Computed properties of BaPbGe2O6 (P4/mmm)

BaPbGe2O6 was modelled from SrPbGe2O6 (P4/mmm; itself a randomly generated crystal) by replacing Sr by Ba.

We optimised the atoms and lattice with plane-wave PBEsol in Quantum ESPRESSO, keeping the symmetry. We then ran LAK (VASP) on the result. For comparison we relaxed it with the machine-learned potential MACE-MPA-0.

Computing times, on virtual CPUs of a shared server
Method | k-points | One run
PBEsol (Quantum ESPRESSO) | 6×6×9 | 2.8 min on 2 CPUs
LAK (VASP) | 6×6×9 | not given
MACE-MPA-0 | n/a | under 1 s on 1 CPU
One run is the wall time to compute the 10-atom cell from scratch, at fixed geometry with those k-points, plus any analysis of its bands, orbitals and charges, which differs between methods.

The density of states is a broadened average over interpolated bands, and can be 20% or more from the value at the Fermi level itself. The orbitals' densities at the program's own Fermi level add up to more than the PBEsol density of states. Two such values in three are over 10% too low, and some by half. Spin-orbit coupling is left out of the properties listed below, though the crystal holds Pb.

The crystal is tetragonal (P4/mmm). Its primitive cell in extended XYZ format, in Å:
10
Lattice="0 5.4881 0 0 0 5.4881 3.8803 0 0" pbc="T T T"
O 1.94 2.744 0
O 0 4.101 1.387
O 0 1.387 1.387
O 1.94 0 2.744
O 0 1.387 4.101
O 0 4.101 4.101
Ge 0 2.744 0
Ge 0 0 2.744
Ba 1.94 0 0
Pb 1.94 2.744 2.744

Property | Method and value
Band gap (eV) | PBEsol gives 0.00, LAK gives 0.16
Formation energy (eV/atom) | PBEsol gives −1.825, MACE-MPA-0 gives −1.825
Volume per atom (Å³) | PBEsol gives 11.69, MACE-MPA-0 gives 12.29
Bulk modulus (GPa) | MACE-MPA-0 gives 162
Density of states at E_F (states/eV per atom) | PBEsol gives 0.02

It has no band gap in PBEsol, and the states at the Fermi level are mainly O p.

At 0 K, MACE-MPA-0 finds no imaginary vibration in a supercell of 80 atoms.